Relaxed crystal structures

SrCo2(AsO4)2 (P-1), relaxed in r2SCAN+U:
{"group": "P-1", "cell": {"a": 5.676, "b": 7.008, "c": 9.482, "alpha": 106.72, "beta": 106.86, "gamma": 98.77}, "sites": [["Sr", "2i", 0.1946, 0.2433, 0.4495], ["Co", "2i", 0.0835, 0.8011, 0.9427], ["Co", "2i", 0.3322, 0.2411, 0.8515], ["As", "2i", 0.1585, 0.6815, 0.2605], ["As", "2i", 0.4566, 0.7766, 0.7972], ["O", "2i", 0.0397, 0.319, 0.9148], ["O", "2i", 0.0526, 0.8416, 0.3841], ["O", "2i", 0.1009, 0.4418, 0.2642], ["O", "2i", 0.2487, 0.9309, 0.8078], ["O", "2i", 0.2383, 0.0757, 0.1341], ["O", "2i", 0.3802, 0.6282, 0.6108], ["O", "2i", 0.4134, 0.657, 0.9252], ["O", "2i", 0.4721, 0.7703, 0.2956]]}

Bi2MgCo2O8 (C2/m), relaxed in r2SCAN+U:
{"group": "C2/m", "cell": {"a": 9.685, "b": 6.347, "c": 5.295, "beta": 98.25}, "sites": [["Mg", "2c", 0, 0, 0.5], ["Bi", "4g", 0, 0.2501, 0], ["Co", "4i", 0.7085, 0, 0.5405], ["O", "8j", 0.1291, 0.229, 0.355], ["O", "4i", 0.1111, 0, 0.8479], ["O", "4i", 0.6084, 0, 0.8493]]}

CaCo2Sb2O8 (Cmc21), relaxed in r2SCAN+U:
{"group": "Cmc2_1", "cell": {"a": 6.187, "b": 10.741, "c": 9.959}, "sites": [["Co", "4a", 0, 0.8339, 0.25], ["Sb", "8b", 0.2437, 0.0779, 0.2522], ["Ca", "4a", 0, 0.6661, 0.5379], ["Co", "4a", 0, 0.6747, 0.9227], ["O", "4a", 0, 0.0092, 0.3626], ["O", "4a", 0, 0.6526, 0.1386], ["O", "4a", 0, 0.5103, 0.3671], ["O", "8b", 0.2632, 0.2315, 0.3617], ["O", "4a", 0, 0.8484, 0.6466], ["O", "8b", 0.2422, 0.0758, 0.6573]]}

BaBi2Co2O8 (R-3), relaxed in r2SCAN+U:
{"group": "R-3", "cell": {"a": 5.32, "c": 23.459}, "sites": [["Ba", "3a", 0, 0, 0], ["Co", "6c", 0, 0, 0.1702], ["Bi", "6c", 0, 0, 0.4235], ["O", "6c", 0, 0, 0.3396], ["O", "18f", 0.9742, 0.2949, 0.1166]]}

BaCo2Sb2O8 (R-3), relaxed in r2SCAN+U:
{"group": "R-3", "cell": {"a": 5.213, "c": 23.799}, "sites": [["Ba", "3a", 0, 0, 0], ["Co", "6c", 0, 0, 0.17], ["Sb", "6c", 0, 0, 0.4248], ["O", "6c", 0, 0, 0.3469], ["O", "18f", 0.9927, 0.3139, 0.1161]]}

CaCo2Sb2O8 (Cmce), relaxed in r2SCAN+U:
{"group": "Cmce", "cell": {"a": 6.594, "b": 11.749, "c": 8.758}, "sites": [["Ca", "4a", 0, 0, 0], ["Co", "8e", 0.25, 0.1299, 0.25], ["Sb", "8f", 0, 0.3664, 0.1029], ["O", "8f", 0, 0.2378, 0.2321], ["O", "8f", 0, -0.0043, 0.2624], ["O", "16g", 0.2648, 0.1257, 0.0176]]}
